Relaxed surfaces of KSnPb3V3O12 (P-3)

Miller indices refer to the conventional cell with roughly a = 10.2 Å, c = 7.4 Å. A slab's termination, or an adsorbate's site, needn't be the most stable one. Unless it was free, the lattice is the bulk crystal's, which may come from another functional.

A (0001) slab (2 K, 24 O, 6 Pb, 2 Sn and 6 V atoms), relaxed in r2SCAN with the first 14 atoms held:
40
Lattice="10.1314 0 0 -5.0657 8.7741 0 0 0 22.4535" pbc="T T F"
O -1.738 4.376 9.337
O 2.145 5.081 9.337
O -0.407 8.091 9.337
O 0.936 2.962 10.712
O -2.968 6.482 10.712
O 2.032 8.103 10.712
Sn 5.066 2.925 10.77
O 3.033 0.671 11.741
O 8.034 2.292 11.741
Sn 0 5.849 11.684
O 4.13 5.812 11.741
O 5.473 0.683 13.116
O 2.921 3.693 13.116
O 6.804 4.398 13.116
K 0 5.849 7.751
O 0.962 2.964 8.051
O -2.98 6.459 8.051
O 2.018 8.125 8.051
V 1.913 3.371 9.333
V -3.103 5.431 9.333
V 1.189 8.745 9.333
O 6.304 1.712 9.442
O 3.396 2.459 9.442
O 5.497 4.604 9.442
Pb -1.226 2.261 9.576
Pb 3.72 6.582 9.576
Pb -2.494 8.705 9.576
Pb 7.56 0.069 12.877
Pb 1.346 2.192 12.877
Pb 6.291 6.513 12.877
O -0.431 4.17 13.012
O 1.67 6.315 13.012
O -1.238 7.062 13.012
V 3.876 0.029 13.121
V 8.169 3.343 13.121
V 3.152 5.403 13.121
O 3.048 0.649 14.403
O 8.046 2.315 14.403
O 4.103 5.81 14.403
K 5.066 2.925 14.703

A (0001) slab (2 K, 24 O, 6 Pb, 2 Sn and 6 V atoms), relaxed in r2SCAN with the first 20 atoms held:
40
Lattice="10.1314 0 0 -5.0657 8.7741 0 0 0 22.4535" pbc="T T F"
K 0 5.849 6.501
O 0.962 2.964 6.801
O -2.98 6.459 6.801
O 2.018 8.125 6.801
V 1.913 3.371 8.083
O -1.738 4.376 8.087
O 2.145 5.081 8.087
V -3.103 5.431 8.083
O -0.407 8.091 8.087
V 1.189 8.745 8.083
O 6.304 1.712 8.192
O 3.396 2.459 8.192
O 5.497 4.604 8.192
Pb -1.226 2.261 8.326
Pb 3.72 6.582 8.326
Pb -2.494 8.705 8.326
Sn 5.066 2.925 9.52
O 0.936 2.962 9.462
O -2.968 6.482 9.462
O 2.032 8.103 9.462
O 2.87 0.589 10.553
O 8.19 2.19 10.555
O 4.141 5.993 10.554
Sn 0.001 5.848 10.779
Pb 7.57 0.034 11.629
Pb 1.309 2.199 11.628
Pb 6.317 6.537 11.628
O 5.464 0.677 11.759
O 2.919 3.703 11.761
O 6.814 4.392 11.76
V 3.856 0.081 11.908
V 8.134 3.297 11.91
V 3.209 5.393 11.909
O -0.459 4.132 11.994
O 1.717 6.31 11.992
O -1.256 7.105 11.991
O 3.141 0.819 13.193
O 7.85 2.309 13.195
O 4.206 5.643 13.194
K 5.064 2.923 13.466

A (0001) slab (2 K, 24 O, 6 Pb, 2 Sn and 6 V atoms), relaxed in HSE06+D4 with the first 20 atoms held:
40
Lattice="10.1314 0 0 -5.0657 8.7741 0 0 0 22.4535" pbc="T T F"
K 0 5.849 6.501
O 0.962 2.964 6.801
O -2.98 6.459 6.801
O 2.018 8.125 6.801
V 1.913 3.371 8.083
O -1.738 4.376 8.087
O 2.145 5.081 8.087
V -3.103 5.431 8.083
O -0.407 8.091 8.087
V 1.189 8.745 8.083
O 6.304 1.712 8.192
O 3.396 2.459 8.192
O 5.497 4.604 8.192
Pb -1.226 2.261 8.326
Pb 3.72 6.582 8.326
Pb -2.494 8.705 8.326
Sn 5.066 2.925 9.52
O 0.936 2.962 9.462
O -2.968 6.482 9.462
O 2.032 8.103 9.462
O 2.868 0.594 10.551
O 8.183 2.187 10.551
O 4.146 5.993 10.551
Sn 0 5.849 10.742
Pb 7.551 0.048 11.615
Pb 1.331 2.21 11.615
Pb 6.314 6.516 11.615
O 5.452 0.689 11.731
O 2.937 3.708 11.731
O 6.809 4.377 11.731
V 3.859 0.088 11.889
V 8.126 3.298 11.889
V 3.212 5.388 11.889
O -0.489 4.14 11.955
O 1.725 6.28 11.955
O -1.236 7.128 11.955
O 3.158 0.798 13.176
O 7.861 2.335 13.176
O 4.178 5.64 13.176
K 5.066 2.925 13.489
